Relaxed structures from a DFT study of self-trapped holes (a peroxide at charge +2) in amorphous InGaZnO4

They can include metastable forms and reference structures, such as a clean host or a free molecule. Learned potentials proposed many of the starting structures, and made any amorphous part.

A periodic cell (24 Ga, 24 In, 96 O and 24 Zn atoms, charge +2), relaxed in r2SCAN:
168
Lattice="12.855 0 0 0 12.855 0 0 0 12.855" pbc="T T T"
O 3.19 10.055 0.081
O 5.518 7.491 0.228
O 11.255 8.611 0.333
O 0.953 8.063 0.425
O 8.466 7.191 0.517
In 3 8.043 0.552
O 0.855 3.92 1.002
O 0.273 11.094 0.983
In 7.903 11.375 0.971
Zn 7.966 3.28 1.137
Zn 11.271 10.458 1.1
Ga 5.805 0.642 1.177
Ga 7 8.186 1.194
In 5.12 5.616 1.252
Zn 4.115 11.182 1.311
Zn 0.54 0.441 1.409
Ga 10.155 0.949 1.448
In 11.708 4.04 1.48
Zn 2.432 2.937 1.589
Zn 12.568 7.438 1.681
O 9.855 2.806 1.755
O 11.407 6.007 1.829
O 4.31 1.581 1.921
Zn 9.613 6.549 1.931
O 6.66 4.478 1.97
O 3.53 6.729 2.037
O 5.901 11.752 1.991
O 6.956 1.81 2.144
O 2.52 12.007 2.172
O 11.668 0.351 2.252
O 7.578 9.639 2.421
O 8.943 12.694 2.375
O 3.719 4.156 2.559
O 6.429 7.036 2.747
O 3.913 9.354 2.665
O 1.468 1.611 2.844
O 10.493 10.42 2.944
In 1.167 10.611 2.858
In 5.466 2.991 3.12
O 0.399 8.61 3.223
O 8.995 5.143 3.33
Ga 3.01 5.576 3.411
In 3.224 0.614 3.494
O 9.93 7.809 3.458
Ga 9.05 9.396 3.527
O 11.829 3.733 3.615
Zn 4.923 7.883 3.634
Zn 7.971 0.933 3.661
Ga 7.197 5.534 3.701
O 1.253 6.036 3.655
O 2.853 9.456 3.708
In 6.279 10.863 3.845
Zn 10.854 12.272 3.839
Zn 9.919 3.085 3.875
Zn 11.666 9.274 4.105
Ga 1.758 7.792 4.292
O 12.665 11.218 4.334
In 0.043 1.9 4.398
O 4.402 11.958 4.543
O 5.97 4.465 4.591
Ga 0.07 4.921 4.55
O 10.884 1.362 4.661
O 4.367 1.986 4.699
O 8.252 2.536 4.699
O 3.535 6.91 4.694
In 9.921 6.263 4.885
O 5.531 9.255 4.939
O 7.053 12.559 4.942
O 8.182 9.868 5.064
O 1.106 3.579 5.267
O 7.817 6.583 5.38
Zn 3.822 10.286 5.376
O 11.889 6.066 5.504
O 0.913 0.647 5.848
O 10.056 11.892 5.821
In 5.309 0.493 5.881
Zn 4.8 3.674 5.921
O 11.058 8.868 5.853
Ga 0.534 11.742 5.963
O 1.36 8.01 6.059
O 2.097 10.84 6.138
Zn 8.182 11.567 6.189
In 7.079 8.478 6.253
Zn 10.51 0.9 6.521
O 3.474 4.79 6.642
O 9.618 4.872 6.55
In 7.845 2.829 6.675
Zn 12.409 7.681 6.654
Ga 10.732 10.436 6.732
Ga 1.906 3.847 6.942
O 5.767 2.303 6.981
In 3.878 6.841 6.951
Ga 8.058 5.761 7.146
O 3.895 9.152 7.147
Ga 2.016 9.354 7.179
O 5.921 7.013 7.295
O 8.682 1.044 7.417
O 12.32 11.12 7.356
Zn 11.405 5.192 7.509
O 7.125 10.391 7.534
O 11.79 1.861 7.592
O 0.592 4.857 7.71
O 4.685 12.637 7.713
Zn 0.811 1.179 7.811
O 2.45 2.3 7.795
O 8.383 7.376 7.987
O 7.435 4.301 8.119
O 11.656 7.021 8.25
O 9.809 10.059 8.257
In 5.122 10.651 8.302
In 4.358 1.857 8.56
O 2.76 6.989 8.715
O 1.101 9.186 8.694
Zn 6.733 7.3 9.103
In 10.082 8.045 9.108
Ga 11.444 2.682 9.174
Ga 8.244 10.61 9.176
O 0.958 12.592 9.191
Ga 8.583 1.046 9.251
O 11.259 4.5 9.373
In 1.082 5.95 9.38
In 12.586 10.598 9.462
Zn 2.717 12.118 9.638
O 3.642 10.518 9.708
O 6.935 1.645 9.878
O 9.839 2.163 9.927
O 4.731 3.478 9.87
In 2.788 8.693 10.024
O 6.459 11.115 9.988
O 8.928 12.219 9.995
O 5.376 8.247 10.131
O 0.063 2.168 10.15
In 6.783 3.821 10.154
O 4.047 0.664 10.276
O 8.342 9.063 10.256
O 11.293 9.126 10.522
O 6.697 5.944 10.584
O 1.88 4.484 10.676
O 11.78 12.046 10.817
Ga 0.263 0.466 10.926
Ga 11.213 5.519 10.913
O 9.779 6.68 10.939
In 6.036 0.032 10.995
O 12.722 6.605 10.989
Zn 6.431 9.479 11.118
Ga 3.543 3.967 11.195
O 0.971 9.706 11.156
Ga 5.054 6.793 11.345
O 3.233 7.305 11.482
Ga 10.101 12.305 11.469
O 1.911 12.413 11.663
Zn 9.793 2.803 11.765
Ga 12.603 8.343 11.787
In 0.626 3.286 11.883
Zn 8.236 5.871 11.862
Ga 3.238 0.821 11.998
O 8.108 3.871 12.019
In 9.497 8.808 12.036
O 11.313 4.08 12.146
O 4.66 5.059 12.155
O 2.916 2.577 12.355
O 9.997 0.98 12.477
Ga 1.56 10.777 12.518
O 0.241 1.32 12.608
O 7.171 0.187 12.728
O 9.743 10.97 12.735
O 4.603 12.724 12.72
O 7.322 9.597 12.768

A periodic cell (24 Ga, 24 In, 96 O and 24 Zn atoms, charge +2), relaxed in HSE06:
168
Lattice="12.855 0 0 0 12.855 0 0 0 12.855" pbc="T T T"
O 3.182 10.021 0.103
O 5.558 7.469 0.222
O 11.266 8.665 0.324
O 0.932 8.005 0.392
O 8.48 7.203 0.511
In 2.956 8.012 0.523
O 0.834 3.887 1
O 0.311 11.064 0.994
In 7.887 11.367 0.972
Zn 7.956 3.281 1.143
Zn 11.267 10.544 1.113
Ga 5.798 0.628 1.189
In 5.141 5.626 1.243
Ga 7.015 8.186 1.192
Zn 4.111 11.161 1.318
Zn 0.492 0.442 1.418
Ga 10.098 0.927 1.422
In 11.702 4.056 1.476
Zn 2.418 2.928 1.597
Zn 12.526 7.477 1.675
O 9.867 2.787 1.756
O 11.391 6.013 1.798
O 4.301 1.573 1.923
Zn 9.598 6.549 1.946
O 6.64 4.471 1.977
O 3.532 6.712 1.984
O 5.894 11.742 2.003
O 11.585 0.181 2.124
O 6.928 1.817 2.155
O 2.538 11.99 2.195
O 7.567 9.633 2.432
O 8.884 12.697 2.362
O 3.7 4.151 2.573
O 3.883 9.325 2.689
O 6.428 7.022 2.756
O 1.446 1.579 2.862
In 1.179 10.615 2.869
O 10.471 10.412 2.959
In 5.437 2.993 3.109
O 0.399 8.623 3.221
O 8.983 5.145 3.331
Ga 2.998 5.598 3.37
In 3.228 0.604 3.481
O 9.912 7.803 3.477
Ga 9.036 9.388 3.539
O 11.854 3.735 3.607
O 1.25 6.05 3.639
Zn 4.933 7.888 3.64
Zn 7.933 0.928 3.668
Ga 7.192 5.523 3.715
O 2.846 9.442 3.704
Zn 10.879 12.265 3.832
Zn 9.966 3.041 3.873
In 6.271 10.865 3.852
Zn 11.668 9.298 4.096
Ga 1.747 7.799 4.293
O 12.681 11.246 4.326
In 0.103 1.93 4.462
Ga 0.068 4.943 4.534
O 4.393 11.96 4.546
O 10.972 1.332 4.628
O 6.013 4.403 4.601
O 4.357 1.971 4.69
O 8.329 2.487 4.737
O 3.526 6.907 4.667
In 9.921 6.248 4.877
O 5.536 9.264 4.936
O 7.023 12.551 4.958
O 8.17 9.847 5.077
O 1.099 3.621 5.296
O 7.819 6.563 5.404
Zn 3.812 10.287 5.368
O 11.893 6.093 5.47
O 11.091 8.92 5.848
O 10.043 11.904 5.828
In 5.276 0.487 5.882
O 0.94 0.648 5.881
Zn 4.787 3.677 5.913
Ga 0.528 11.752 5.968
O 1.373 7.998 6.066
O 2.07 10.826 6.109
Zn 8.173 11.546 6.181
In 7.068 8.465 6.255
Zn 10.509 0.917 6.501
O 9.672 4.895 6.546
O 3.479 4.808 6.648
Zn 12.397 7.693 6.645
In 7.798 2.801 6.667
Ga 10.735 10.461 6.742
In 3.846 6.861 6.932
O 5.736 2.292 6.983
Ga 1.912 3.88 6.965
O 3.886 9.184 7.142
Ga 8.13 5.744 7.154
Ga 2.012 9.363 7.171
O 5.864 7.056 7.268
O 8.689 1.072 7.424
O 12.313 11.155 7.372
Zn 11.428 5.224 7.529
O 7.11 10.388 7.545
O 11.796 1.873 7.586
O 0.619 4.898 7.747
O 4.671 12.64 7.712
Zn 0.816 1.184 7.835
O 2.45 2.329 7.812
O 8.347 7.362 8.009
O 7.451 4.289 8.093
O 11.585 7.06 8.217
O 9.782 10.058 8.236
In 5.129 10.666 8.304
In 4.341 1.855 8.569
O 2.763 7.013 8.711
O 1.123 9.227 8.695
Zn 6.668 7.24 9.065
In 10.052 8.066 9.114
Ga 11.447 2.685 9.167
Ga 8.243 10.623 9.176
O 0.977 12.594 9.21
Ga 8.595 1.058 9.251
O 11.262 4.497 9.369
In 1.155 5.93 9.428
In 12.593 10.604 9.469
O 3.666 10.508 9.71
Zn 2.732 12.106 9.668
O 6.956 1.648 9.897
O 9.847 2.175 9.92
O 4.744 3.454 9.889
In 2.792 8.706 10.015
O 6.466 11.133 9.993
O 8.938 12.229 9.98
In 6.792 3.809 10.144
O 5.405 8.232 10.149
O 0.053 2.164 10.158
O 4.065 0.664 10.285
O 8.378 9.102 10.281
O 11.304 9.135 10.505
O 6.691 5.909 10.569
O 1.9 4.46 10.711
O 11.781 12.051 10.815
Ga 0.271 0.459 10.925
Ga 11.226 5.528 10.894
O 12.73 6.616 10.947
O 9.795 6.688 10.939
In 6.047 0.039 11.003
Zn 6.462 9.481 11.109
Ga 3.566 3.943 11.222
O 0.982 9.704 11.159
Ga 5.066 6.794 11.351
O 3.247 7.316 11.461
Ga 10.099 12.312 11.459
O 1.928 12.402 11.669
Zn 9.798 2.82 11.753
Zn 8.243 5.883 11.84
Ga 12.599 8.35 11.771
In 0.619 3.273 11.886
Ga 3.248 0.81 12.007
O 8.111 3.878 12.022
In 9.516 8.831 12.049
O 11.328 4.092 12.138
O 4.654 5.069 12.162
O 2.934 2.561 12.369
O 9.968 0.99 12.454
Ga 1.574 10.769 12.52
O 0.276 1.31 12.599
O 7.155 0.178 12.74
O 9.731 10.991 12.733
O 4.609 12.717 12.726
O 7.326 9.602 12.78

A periodic cell (24 Ga, 24 In, 96 O and 24 Zn atoms, charge +1, net moment 1 μB), relaxed in HSE06:
168
Lattice="12.855 0 0 0 12.855 0 0 0 12.855" pbc="T T T"
O 6.49 10.061 0.028
O 5.531 7.453 0.164
O 11.297 8.656 0.33
O 0.877 7.765 0.397
O 8.314 7.478 0.451
In 2.867 7.926 0.466
O 3.081 9.981 0.476
Zn 4.758 10.86 0.818
In 7.927 11.526 0.949
O 0.825 3.97 0.986
O 0.262 10.936 1.03
Ga 5.848 0.753 1.147
Zn 11.25 10.475 1.136
Zn 8.002 3.371 1.196
In 5.135 5.724 1.297
Ga 6.743 8.46 1.259
Zn 0.683 0.437 1.497
Ga 10.247 0.999 1.451
In 11.69 4.13 1.481
Zn 2.421 3.051 1.61
O 11.199 6.06 1.609
Zn 12.403 7.49 1.729
O 4.353 1.682 1.83
O 9.908 2.845 1.761
Zn 9.434 6.687 1.892
O 6.635 4.54 1.974
O 6.045 11.971 2.037
O 3.546 6.91 2.11
O 2.277 12.192 2.122
O 11.762 0.415 2.243
O 6.986 1.901 2.162
O 5.267 9.419 2.233
O 7.873 9.759 2.193
O 9.008 12.787 2.346
O 3.74 4.284 2.55
O 6.318 7.083 2.815
In 1.327 10.524 2.831
O 1.569 1.794 2.931
O 10.566 10.517 3.005
In 5.474 3.063 3.089
O 0.288 8.59 3.2
In 3.296 0.624 3.345
O 8.905 5.267 3.28
Ga 3.018 5.668 3.442
O 9.933 7.852 3.442
Zn 4.628 8.087 3.54
Ga 9.12 9.463 3.487
Zn 7.941 0.927 3.643
O 11.851 3.791 3.615
Ga 7.135 5.632 3.735
O 1.257 6.072 3.691
O 2.757 9.297 3.781
In 6.244 10.831 3.75
Zn 11.01 12.323 3.835
Zn 10.029 2.994 3.907
Zn 11.742 9.429 4.191
Ga 1.668 7.867 4.313
O 12.808 11.219 4.362
In 0.151 1.933 4.453
O 4.35 11.98 4.461
O 4.401 1.992 4.621
O 6.06 4.414 4.64
Ga 0.077 4.957 4.584
O 11.019 1.34 4.691
O 8.376 2.483 4.729
In 9.907 6.28 4.826
O 3.555 6.885 4.761
O 5.415 9.305 4.928
O 8.046 9.876 4.919
O 7.003 12.552 4.92
Zn 3.671 10.31 5.239
O 1.075 3.628 5.352
O 7.832 6.644 5.421
O 11.868 6.113 5.472
In 5.257 0.482 5.824
O 0.881 0.66 5.944
Zn 4.775 3.657 5.884
O 11.001 8.953 5.864
O 10.028 11.895 5.902
Ga 0.578 11.744 6.018
O 1.28 8.06 6.09
Zn 8.146 11.515 6.107
In 6.973 8.491 6.168
O 2.169 10.937 6.328
Zn 10.503 0.922 6.537
O 9.647 4.928 6.514
In 7.783 2.834 6.636
Zn 12.324 7.719 6.634
O 3.483 4.76 6.677
Ga 10.728 10.475 6.829
In 3.886 6.819 6.923
O 5.728 2.283 6.96
Ga 1.904 3.861 7.01
Ga 8.118 5.784 7.156
O 3.889 9.119 7.218
Ga 2.025 9.351 7.188
O 5.907 7.03 7.259
O 8.694 1.129 7.426
O 12.351 11.085 7.418
Zn 11.402 5.22 7.53
O 7.104 10.336 7.494
O 11.775 1.851 7.654
O 4.683 12.658 7.677
O 0.597 4.868 7.787
Zn 0.797 1.178 7.888
O 2.443 2.312 7.859
O 7.445 4.307 8.084
O 8.364 7.335 8.111
O 11.582 7.053 8.217
In 5.107 10.683 8.228
O 9.757 10.027 8.308
In 4.36 1.859 8.571
O 2.796 6.936 8.693
O 1.204 9.212 8.763
Zn 6.659 7.254 9.07
In 10.065 8.038 9.13
Ga 8.595 1.07 9.242
Ga 11.421 2.683 9.217
Ga 8.219 10.62 9.202
O 0.991 12.579 9.269
O 11.189 4.494 9.367
In 1.174 5.91 9.447
In 12.67 10.575 9.536
Zn 2.753 12.086 9.707
O 3.754 10.525 9.775
O 6.949 1.67 9.856
O 4.762 3.455 9.911
In 2.94 8.666 9.919
O 6.47 11.18 9.902
O 9.825 2.167 9.973
O 8.947 12.243 9.983
In 6.817 3.821 10.138
O 5.354 8.212 10.126
O 0.023 2.139 10.203
O 4.07 0.673 10.303
O 8.289 9.169 10.432
O 11.333 9.096 10.514
O 6.659 5.908 10.573
O 1.907 4.427 10.721
Ga 11.204 5.501 10.911
O 12.707 6.585 10.914
O 11.805 12.011 10.866
In 6.066 0.059 10.966
Ga 0.282 0.439 10.981
O 9.784 6.694 10.985
Zn 6.351 9.535 11.081
Ga 3.575 3.917 11.247
Ga 5.046 6.75 11.348
O 1.03 9.67 11.252
O 3.219 7.293 11.417
Ga 10.108 12.297 11.463
O 1.972 12.351 11.706
Zn 9.772 2.813 11.802
Ga 12.652 8.298 11.792
In 0.62 3.253 11.911
Zn 8.17 5.974 11.89
O 8.125 3.943 12.044
In 9.605 8.769 12.025
Ga 3.266 0.778 12.055
O 11.335 4.059 12.127
O 4.597 5.073 12.224
O 2.942 2.536 12.384
O 10.055 0.967 12.484
O 0.353 1.284 12.647
Ga 1.581 10.772 12.615
O 7.185 0.349 12.677
O 9.667 10.936 12.698
O 4.664 12.663 12.709
